Relaxed point defects in LaMg11Ni (C2/m)

Each is one defect in a periodic cell, named by the atoms that it adds and removes. Nearby atoms may have rearranged, and its site needn't be the most stable one. Unless it was free, the lattice is the bulk crystal's, which may come from another functional.

One Ni vacancy (La4Mg44Ni3), relaxed in r2SCAN:
51
Lattice="11.3198 0 0.0097 -5.4538 -7.1989 7.1633 22.2275 0 -14.3169" pbc="T T T"
La 27.9 0 -14.25
Mg 25.002 -1.483 -12.679
Mg 30.666 -1.472 -12.7
Mg 22.337 -2.43 -11.729
Mg 28.014 -2.438 -11.72
Ni 18.077 0 -10.763
Mg 20.916 0 -10.734
Ni 23.754 0 -10.705
Mg 26.575 0 -10.729
Mg 22.434 -4.641 -9.693
Mg 19.494 -2.43 -9.74
Mg 25.137 -2.438 -9.739
Mg 16.829 -1.483 -8.789
Mg 22.484 -1.472 -8.758
Mg 15.357 -3.594 -7.164
Mg 18.189 -3.599 -7.152
La 13.931 0 -7.218
Mg 21.02 -3.605 -7.141
Mg 23.849 -3.599 -7.148
La 19.564 0 -7.12
Mg 13.893 -5.727 -5.546
Mg 19.548 -5.715 -5.516
Mg 11.043 -1.473 -5.547
Mg 16.717 -1.522 -5.521
Mg 11.24 -4.76 -4.566
Mg 16.883 -4.769 -4.565
Mg 13.943 -2.558 -4.612
Mg 19.726 -2.459 -4.537
Mg 7.045 0 -3.596
Ni 9.802 0 -3.576
Mg 12.559 0 -3.555
Mg 8.363 -4.76 -2.585
Mg 14.04 -4.769 -2.576
Mg 11.197 -2.459 -2.604
Mg 16.98 -2.558 -2.529
Mg 11.376 -5.715 -1.626
Mg 17.031 -5.727 -1.595
Mg 8.56 -1.473 -1.604
Mg 14.206 -1.522 -1.621
Mg 4.246 -3.594 0.013
Mg 7.075 -3.599 0.006
Mg 9.903 -3.605 -0.001
Mg 12.735 -3.599 0.011
La 11.359 0 -0.022
Mg 5.589 -5.726 1.616
Mg 11.263 -5.677 1.643
Mg 2.953 -4.74 2.616
Mg 8.489 -4.641 2.551
Mg 5.743 -4.74 4.559
Mg -2.567 -5.677 5.533
Mg 3.107 -5.726 5.56

One La vacancy (La3Mg44Ni4), relaxed in r2SCAN:
51
Lattice="11.3198 0 0.0097 -5.4538 -7.1989 7.1633 22.2275 0 -14.3169" pbc="T T T"
Mg 24.95 -1.459 -12.718
Mg 30.651 -1.489 -12.694
Mg 22.322 -2.407 -11.737
Mg 27.998 -2.449 -11.705
Ni 18.086 0 -10.792
Mg 26.568 0 -10.753
Mg 20.859 0 -10.654
Ni 23.762 0 -10.638
Mg 25.128 -2.43 -9.762
Mg 19.478 -2.455 -9.743
Mg 16.841 -1.459 -8.792
Mg 22.472 -1.498 -8.756
Mg 23.849 -3.624 -7.17
Mg 15.341 -3.512 -7.182
La 13.925 0 -7.191
Mg 21.018 -3.624 -7.128
Mg 18.206 -3.512 -7.125
La 19.622 0 -7.116
Mg 19.497 -5.74 -5.554
Mg 11.075 -1.498 -5.551
Mg 13.878 -5.71 -5.54
Mg 16.706 -1.459 -5.515
Mg 11.224 -4.75 -4.552
Mg 16.868 -4.792 -4.574
Mg 14.069 -2.455 -4.565
Mg 19.739 -2.43 -4.535
Ni 9.785 0 -3.67
Mg 12.688 0 -3.653
Mg 6.98 0 -3.554
Ni 15.461 0 -3.515
Mg 8.355 -4.769 -2.609
Mg 14.024 -4.743 -2.579
Mg 11.225 -2.407 -2.57
Mg 16.869 -2.449 -2.592
Mg 11.387 -5.739 -1.628
Mg 17.019 -5.701 -1.593
Mg 8.597 -1.459 -1.59
Mg 14.216 -1.489 -1.604
Mg 9.888 -3.687 -0.019
Mg 12.752 -3.687 0.039
Mg 4.245 -3.575 0.026
Mg 7.075 -3.575 -0.016
La 5.66 0 0.005
Mg 5.621 -5.701 1.612
Mg 11.252 -5.739 1.648
Mg 2.965 -4.769 2.618
Mg 8.616 -4.743 2.599
Mg 0.095 -4.75 4.561
Mg 5.772 -4.792 4.593
Mg -2.558 -5.71 5.55
Mg 3.143 -5.74 5.574

One Mg vacancy (La4Mg43Ni4), relaxed in r2SCAN:
51
Lattice="11.3198 0 0.0097 -5.4538 -7.1989 7.1633 22.2275 0 -14.3169" pbc="T T T"
Mg 24.989 -1.478 -12.684
Mg 30.647 -1.469 -12.703
Mg 22.348 -2.45 -11.712
Mg 28.011 -2.437 -11.708
Ni 18.095 -0.017 -10.723
Mg 20.916 0 -10.734
Mg 26.575 0 -10.729
Mg 19.482 -2.444 -9.789
Mg 25.176 -2.461 -9.722
Mg 16.881 -1.51 -8.752
Mg 22.491 -1.492 -8.763
Mg 20.782 -3.49 -7.157
La 13.996 -0.029 -7.158
La 22.382 -7.17 -7.147
Mg 15.595 -3.709 -7.148
Mg 23.849 -3.599 -7.148
Mg 19.496 -5.689 -5.553
Mg 11.05 -1.488 -5.567
Mg 16.815 -1.522 -5.552
Mg 13.886 -5.707 -5.542
Mg 11.201 -4.737 -4.582
Mg 14.134 -2.453 -4.586
Mg 16.896 -4.755 -4.516
Mg 19.744 -2.389 -4.498
Ni 18.283 -7.182 -3.582
Ni 9.802 0 -3.576
Mg 12.646 -0.03 -3.604
Ni 15.462 0 -3.571
Mg 8.366 -4.762 -2.597
Mg 14.029 -4.748 -2.593
Mg 11.18 -2.437 -2.597
Mg 16.865 -2.421 -2.58
Mg 11.388 -5.721 -1.621
Mg 17.05 -5.73 -1.592
Mg 8.531 -1.468 -1.59
Mg 14.199 -1.473 -1.615
La 14.175 -7.117 0.01
Mg 4.244 -3.595 0.003
Mg 7.075 -3.599 0.006
Mg 9.906 -3.604 0.009
Mg 12.735 -3.599 0.011
La 11.295 -0.082 0.012
Mg 5.619 -5.731 1.602
Mg 11.27 -5.726 1.637
Mg 2.97 -4.762 2.609
Mg 8.605 -4.778 2.602
Mg 1.504 -7.169 3.616
Mg 5.726 -4.81 4.52
Mg 0.016 -4.745 4.598
Mg -2.666 -5.677 5.564
Mg 3.1 -5.711 5.579
